Relaxed point defects in NaHf2N3 (Fddd)

Each is one defect in a periodic cell, named by the atoms that it adds and removes. Nearby atoms may have rearranged, and its site needn't be the most stable one. Unless it was free, the lattice is the bulk crystal's, which may come from another functional.

One N vacancy (Hf32N47Na16), relaxed in r2SCAN:
95
Lattice="0 -4.5819 -9.6645 6.4922 -9.1638 0 0 -18.3276 0" pbc="T T T"
Hf 0.876 -12.594 -8.953
Hf 4.024 -26.37 -8.892
Hf 0.828 -21.764 -8.878
Hf 4.011 -17.147 -8.897
Na 0.817 -7.994 -8.865
Na 4.102 -21.752 -8.815
Na 0.807 -17.201 -8.847
Na 4.062 -12.599 -8.842
N 0.901 -10.437 -8.752
N 4.172 -24.198 -8.731
N 0.912 -19.604 -8.743
N 3.967 -19.321 -8.744
N 4.154 -15.007 -8.747
N 0.685 -14.735 -8.733
N 3.962 -10.187 -8.746
N 0.716 -5.596 -8.746
Hf 5.677 -28.666 -7.293
Hf 2.438 -24.051 -7.288
Hf 5.674 -19.287 -7.317
N 5.527 -17.177 -7.26
Hf 2.409 -14.883 -7.275
N 5.527 -26.351 -7.236
Hf 5.674 -24.241 -7.18
N 2.288 -21.764 -7.248
Hf 2.438 -19.477 -7.208
N 2.587 -17.164 -7.247
Hf 5.677 -14.862 -7.204
N 2.218 -12.6 -7.248
N 5.842 -12.6 -7.248
Hf 2.409 -10.317 -7.221
N 2.587 -8.036 -7.25
N 3.967 -24.207 -5.752
N 0.716 -19.604 -5.751
N 4.172 -19.33 -5.766
N 3.962 -15.014 -5.751
N 0.685 -10.465 -5.764
N 0.912 -5.597 -5.754
Na 4.102 -21.776 -5.682
N 0.901 -14.764 -5.745
Na 4.062 -12.602 -5.655
N 4.154 -10.194 -5.749
Na 0.807 -8 -5.65
Hf 4.011 -26.381 -5.6
Hf 0.828 -21.765 -5.618
Na 0.817 -17.207 -5.632
Hf 4.024 -17.158 -5.605
Hf 0.876 -12.607 -5.544
Hf 5.678 -19.477 -4.064
Na 5.68 -24.056 -4.008
Na 2.438 -19.475 -4.016
Hf 2.435 -14.901 -4.012
Na 5.682 -14.889 -4.008
Na 2.433 -10.312 -4.004
Hf 5.686 -10.312 -4.046
Hf 2.442 -5.723 -4.038
N 5.576 -26.479 -3.907
N 2.343 -21.888 -3.921
N 5.779 -21.637 -3.916
N 5.586 -17.308 -3.911
N 2.539 -17.061 -3.921
N 2.314 -12.725 -3.937
N 5.778 -12.474 -3.911
N 2.529 -7.901 -3.918
Hf 4.063 -21.742 -2.47
Hf 0.812 -17.191 -2.454
Hf 4.075 -12.59 -2.459
Hf 0.8 -8.031 -2.486
N 3.891 -24.063 -2.417
N 0.654 -19.473 -2.416
N 4.215 -19.473 -2.416
Hf 4.063 -17.204 -2.362
N 0.981 -14.896 -2.41
N 3.891 -14.883 -2.416
N 0.649 -10.309 -2.416
N 4.217 -10.309 -2.416
Hf 4.075 -8.029 -2.374
N 0.981 -5.722 -2.423
Hf 0.812 -3.427 -2.379
Hf 0.8 -12.588 -2.346
N 5.778 -26.473 -0.921
N 2.539 -21.885 -0.911
N 5.586 -21.638 -0.922
N 5.779 -17.309 -0.917
N 2.343 -17.058 -0.911
N 2.529 -12.718 -0.914
N 5.576 -12.467 -0.926
N 2.314 -7.894 -0.896
Na 5.682 -24.058 -0.824
Na 2.438 -19.471 -0.817
Hf 5.678 -19.469 -0.768
Hf 2.442 -14.895 -0.794
Na 5.68 -14.89 -0.824
Na 2.433 -10.307 -0.828
Hf 5.686 -10.306 -0.786
Hf 2.435 -5.718 -0.821
